Relaxed crystal structures

Cs2TeS3 (Pnma), relaxed in r2SCAN+rVV10:
{"group": "Pnma", "cell": {"a": 9.426, "b": 7.731, "c": 13.424}, "sites": [["Cs", "4c", 0.6267, 0.25, 0.42], ["Cs", "4c", 0.996, 0.25, 0.7069], ["Te", "4c", 0.1929, 0.25, 0.4237], ["S", "4c", 0.3128, 0.25, 0.576], ["S", "8d", 0.2918, 0.0142, 0.3408]]}

Cs2TeSe3 (Pnma), relaxed in r2SCAN+rVV10:
{"group": "Pnma", "cell": {"a": 9.964, "b": 7.984, "c": 13.645}, "sites": [["Cs", "4c", 0.6197, 0.25, 0.4157], ["Cs", "4c", 0.9984, 0.25, 0.6948], ["Te", "4c", 0.1995, 0.25, 0.4246], ["Se", "4c", 0.3236, 0.25, 0.5823], ["Se", "8d", 0.2915, 0.0063, 0.3349]]}

Ba2TeF2 (P-3m1), relaxed in r2SCAN+rVV10:
{"group": "P-3m1", "cell": {"a": 4.586, "c": 7.826}, "sites": [["Ba", "2d", "1/3", "2/3", 0.2781], ["F", "2d", "1/3", "2/3", 0.6131], ["Te", "1a", 0, 0, 0]]}

Ba11Te9F4 (R-3m), relaxed in r2SCAN+rVV10:
{"group": "R-3m", "cell": {"a": 4.783, "c": 136.509}, "sites": [["Ba", "6c", 0, 0, 0.3179], ["Ba", "6c", 0, 0, 0.0462], ["Ba", "6c", 0, 0, 0.4111], ["Ba", "6c", 0, 0, 0.2291], ["Ba", "6c", 0, 0, 0.1358], ["Ba", "3b", 0, 0, 0.5], ["Te", "3a", 0, 0, 0], ["Te", "6c", 0, 0, 0.3641], ["Te", "6c", 0, 0, 0.2717], ["Te", "6c", 0, 0, 0.4538], ["Te", "6c", 0, 0, 0.1821], ["F", "6c", 0, 0, 0.2475], ["F", "6c", 0, 0, 0.4295]]}

Ba11Te9F4 (R-3m), relaxed in r2SCAN+rVV10:
{"group": "R-3m", "cell": {"a": 4.836, "c": 132.468}, "sites": [["Ba", "6c", 0, 0, 0.349], ["Ba", "6c", 0, 0, 0.0471], ["Ba", "6c", 0, 0, 0.2549], ["Ba", "6c", 0, 0, 0.1038], ["Ba", "6c", 0, 0, 0.1981], ["Ba", "3b", 0, 0, 0.5], ["Te", "3a", 0, 0, 0], ["Te", "6c", 0, 0, 0.3019], ["Te", "6c", 0, 0, 0.3961], ["Te", "6c", 0, 0, 0.4529], ["Te", "6c", 0, 0, 0.1509], ["F", "6c", 0, 0, 0.0846], ["F", "6c", 0, 0, 0.2356]]}

Ba11Te9Cl4 (R-3m), relaxed in r2SCAN+rVV10:
{"group": "R-3m", "cell": {"a": 4.998, "c": 135.013}, "sites": [["Ba", "6c", 0, 0, 0.3483], ["Ba", "6c", 0, 0, 0.0448], ["Ba", "6c", 0, 0, 0.2587], ["Ba", "6c", 0, 0, 0.1069], ["Ba", "6c", 0, 0, 0.1965], ["Ba", "3b", 0, 0, 0.5], ["Te", "3a", 0, 0, 0], ["Te", "6c", 0, 0, 0.3035], ["Te", "6c", 0, 0, 0.393], ["Te", "6c", 0, 0, 0.4553], ["Te", "6c", 0, 0, 0.1517], ["Cl", "6c", 0, 0, 0.0831], ["Cl", "6c", 0, 0, 0.2349]]}

Ca11Te9Cl4 (R-3m), relaxed in r2SCAN+rVV10:
{"group": "R-3m", "cell": {"a": 4.5, "c": 124.153}, "sites": [["Ca", "6c", 0, 0, 0.3481], ["Ca", "6c", 0, 0, 0.0442], ["Ca", "6c", 0, 0, 0.2594], ["Ca", "6c", 0, 0, 0.1074], ["Ca", "6c", 0, 0, 0.1961], ["Ca", "3b", 0, 0, 0.5], ["Te", "3a", 0, 0, 0], ["Te", "6c", 0, 0, 0.3039], ["Te", "6c", 0, 0, 0.3922], ["Te", "6c", 0, 0, 0.4558], ["Te", "6c", 0, 0, 0.1519], ["Cl", "6c", 0, 0, 0.0824], ["Cl", "6c", 0, 0, 0.2344]]}

Ba11Te3Se6F4 (R-3m), relaxed in r2SCAN+rVV10:
{"group": "R-3m", "cell": {"a": 4.68, "c": 127.332}, "sites": [["Ba", "6c", 0, 0, 0.3502], ["Ba", "6c", 0, 0, 0.0505], ["Ba", "6c", 0, 0, 0.2529], ["Ba", "6c", 0, 0, 0.4437], ["Ba", "6c", 0, 0, 0.1402], ["Ba", "3b", 0, 0, 0.5], ["Te", "3a", 0, 0, 0], ["Te", "6c", 0, 0, 0.2997], ["Se", "6c", 0, 0, 0.3988], ["Se", "6c", 0, 0, 0.0954], ["Se", "6c", 0, 0, 0.208], ["F", "6c", 0, 0, 0.4797], ["F", "6c", 0, 0, 0.1607]]}

Ca11Te9Br4 (C2/m), relaxed in r2SCAN+rVV10:
{"group": "C2/m", "cell": {"a": 33.679, "b": 4.447, "c": 10.879, "beta": 100.78}, "sites": [["Ca", "4i", 0.08, 0, 0.8862], ["Ca", "4i", 0.2293, 0, 0.6586], ["Ca", "4i", 0.3854, 0, 0.4312], ["Ca", "4i", 0.5409, 0, 0.1857], ["Ca", "4i", 0.8425, 0, 0.7453], ["Ca", "2c", 0, 0, 0.5], ["Te", "2a", 0, 0, 0], ["Te", "4i", 0.307, 0, 0.5409], ["Te", "4i", 0.4609, 0, 0.3063], ["Te", "4i", 0.6202, 0, 0.0674], ["Te", "4i", 0.9218, 0, 0.6208], ["Br", "4i", 0.1497, 0, 0.741], ["Br", "4i", 0.7622, 0, 0.8186]]}

Ba11Te3S6F4 (R-3m), relaxed in r2SCAN+rVV10:
{"group": "R-3m", "cell": {"a": 4.595, "c": 125.013}, "sites": [["Ba", "6c", 0, 0, 0.3507], ["Ba", "6c", 0, 0, 0.0522], ["Ba", "6c", 0, 0, 0.252], ["Ba", "6c", 0, 0, 0.4437], ["Ba", "6c", 0, 0, 0.1393], ["Ba", "3b", 0, 0, 0.5], ["Te", "3a", 0, 0, 0], ["Te", "6c", 0, 0, 0.2985], ["S", "6c", 0, 0, 0.4001], ["S", "6c", 0, 0, 0.0958], ["S", "6c", 0, 0, 0.2085], ["F", "6c", 0, 0, 0.4792], ["F", "6c", 0, 0, 0.1603]]}

Sr11Te9Cl4 (R-3m), relaxed in r2SCAN+rVV10:
{"group": "R-3m", "cell": {"a": 4.749, "c": 128.693}, "sites": [["Sr", "6c", 0, 0, 0.3482], ["Sr", "6c", 0, 0, 0.0446], ["Sr", "6c", 0, 0, 0.2589], ["Sr", "6c", 0, 0, 0.4375], ["Sr", "6c", 0, 0, 0.1341], ["Sr", "3b", 0, 0, 0.5], ["Te", "3a", 0, 0, 0], ["Te", "6c", 0, 0, 0.3036], ["Te", "6c", 0, 0, 0.3929], ["Te", "6c", 0, 0, 0.0893], ["Te", "6c", 0, 0, 0.2143], ["Cl", "6c", 0, 0, 0.4758], ["Cl", "6c", 0, 0, 0.1581]]}
